Relaxed point defects in HfNi4Cu (F-43m)

Each is one defect in a periodic cell, named by the atoms that it adds and removes. Nearby atoms may have rearranged, and its site needn't be the most stable one. Unless it was free, the lattice is the bulk crystal's, which may come from another functional.

One Hf vacancy (Cu8Hf7Ni32, net moment 7.4 μB), relaxed in r2SCAN:
47
Lattice="6.6395 0 -6.6395 -6.6395 -6.6395 0 0 6.6395 -6.6395" pbc="T T T"
Hf 3.32 3.32 -13.264
Cu 1.618 1.618 -11.661
Cu 5.021 5.021 -11.661
Ni 0.823 -0.823 -10.796
Ni -0.823 0.823 -10.796
Ni 4.143 2.496 -10.783
Ni 2.496 4.143 -10.783
Hf 3.32 0.015 -9.959
Hf 0.015 3.32 -9.959
Hf 6.624 3.32 -9.959
Hf 3.32 6.624 -9.959
Ni -0.826 -0.826 -9.144
Ni 0.826 0.826 -9.144
Ni 2.496 2.496 -9.136
Ni 4.143 4.143 -9.136
Cu 1.664 -1.664 -8.304
Cu 5.021 1.618 -8.258
Cu -1.664 1.664 -8.304
Cu 1.618 5.021 -8.258
Ni 0.823 -4.156 -7.463
Ni -0.826 -2.505 -7.465
Ni -2.505 -0.826 -7.465
Ni 4.156 -0.823 -7.463
Ni -4.156 0.823 -7.463
Ni 2.505 0.826 -7.465
Ni 0.826 2.505 -7.465
Ni -0.823 4.156 -7.463
Hf 3.32 3.32 -6.655
Hf 0 0 -6.64
Ni -0.823 -4.156 -5.816
Ni 0.826 -2.505 -5.814
Ni -4.156 -0.823 -5.816
Ni 2.505 -0.826 -5.814
Ni -2.505 0.826 -5.814
Ni 4.156 0.823 -5.816
Ni -0.826 2.505 -5.814
Ni 0.823 4.156 -5.816
Cu -1.664 -1.664 -4.975
Cu 1.664 1.664 -4.975
Ni -2.494 -4.146 -4.146
Ni -4.146 -2.494 -4.146
Ni 0.826 -0.826 -4.135
Ni -0.826 0.826 -4.135
Ni -4.146 -4.146 -2.494
Ni -2.494 -2.494 -2.494
Ni -0.823 -0.823 -2.483
Ni 0.823 0.823 -2.483

One Ni vacancy (Cu8Hf8Ni31, net moment 5.2 μB), relaxed in r2SCAN:
47
Lattice="6.6395 0 -6.6395 -6.6395 -6.6395 0 0 6.6395 -6.6395" pbc="T T T"
Hf 0.002 0.002 -13.277
Hf 3.325 3.325 -13.276
Cu 1.659 1.659 -11.621
Cu 4.989 4.989 -11.632
Ni 0.819 -0.826 -10.783
Ni -0.826 0.819 -10.783
Ni 4.162 2.539 -10.74
Ni 2.539 4.162 -10.74
Hf 3.325 0.003 -9.954
Hf 0.003 3.325 -9.954
Ni -0.858 -0.858 -9.151
Ni 0.827 0.827 -9.14
Ni 2.539 2.539 -9.117
Cu 1.661 -1.66 -8.299
Cu 4.989 1.647 -8.29
Cu -1.66 1.661 -8.299
Cu 1.647 4.989 -8.29
Ni 0.819 -4.143 -7.466
Ni -0.858 -2.511 -7.498
Ni -2.511 -0.858 -7.498
Ni 4.142 -0.824 -7.464
Ni -4.143 0.819 -7.466
Ni 2.501 0.828 -7.467
Ni 0.828 2.501 -7.467
Ni -0.824 4.142 -7.464
Hf -3.322 -3.322 -6.628
Hf -0.002 -0.002 -6.641
Ni -0.826 -4.143 -5.821
Ni 0.827 -2.5 -5.813
Ni -4.143 -0.826 -5.821
Ni 2.501 -0.827 -5.812
Ni -2.5 0.827 -5.813
Ni 4.142 0.823 -5.816
Ni -0.827 2.501 -5.812
Ni 0.823 4.142 -5.816
Cu -1.66 -1.66 -4.978
Cu 1.659 1.659 -4.98
Ni -2.496 -4.145 -4.145
Ni -4.145 -2.496 -4.145
Ni 0.828 -0.827 -4.138
Ni -0.827 0.828 -4.138
Hf -3.322 -6.628 -3.322
Hf -6.628 -3.322 -3.322
Ni -4.145 -4.145 -2.496
Ni -2.497 -2.497 -2.497
Ni -0.824 -0.824 -2.498
Ni 0.823 0.823 -2.498

One Cu vacancy (Cu7Hf8Ni32, net moment 6.4 μB), relaxed in r2SCAN:
47
Lattice="6.6395 0 -6.6395 -6.6395 -6.6395 0 0 6.6395 -6.6395" pbc="T T T"
Hf 0.018 0.016 -13.265
Hf 3.301 3.303 -13.262
Ni 1.685 1.682 -11.642
Cu 4.968 4.963 -11.63
Ni 0.78 -0.781 -10.797
Ni 4.143 2.493 -10.779
Ni 2.495 4.138 -10.78
Hf 3.296 0.022 -9.981
Hf 0.018 3.306 -9.975
Hf 6.632 3.321 -9.961
Ni -0.839 -0.788 -9.171
Ni 0.78 0.838 -9.178
Ni 2.489 2.489 -9.142
Ni 4.144 4.146 -9.139
Cu 1.665 -1.664 -8.296
Cu -1.671 1.671 -8.283
Cu 4.978 1.652 -8.299
Cu 1.653 4.978 -8.297
Ni 0.823 -4.146 -7.456
Ni -0.827 -2.5 -7.46
Ni -2.496 -0.821 -7.465
Ni 4.146 -0.826 -7.457
Ni -4.145 0.821 -7.458
Ni 2.492 0.816 -7.465
Ni 0.816 2.492 -7.467
Ni -0.823 4.142 -7.462
Hf -0.008 0.002 -6.641
Hf 3.319 3.317 -6.637
Ni -0.798 -4.186 -5.773
Ni 0.823 -2.503 -5.813
Ni -4.15 -0.817 -5.809
Ni 2.501 -0.826 -5.812
Ni -2.497 0.82 -5.812
Ni 4.174 0.81 -5.783
Ni -0.823 2.494 -5.814
Ni 0.816 4.147 -5.812
Cu -1.661 -1.661 -4.972
Cu 1.657 1.657 -4.977
Ni -2.465 -4.176 -4.13
Ni -4.148 -2.494 -4.136
Ni 0.824 -0.829 -4.14
Ni -0.823 0.819 -4.139
Hf 3.31 -0.005 -3.315
Ni -4.138 -4.148 -2.494
Ni -2.494 -2.502 -2.494
Ni -0.827 -0.828 -2.492
Ni 0.824 0.82 -2.491
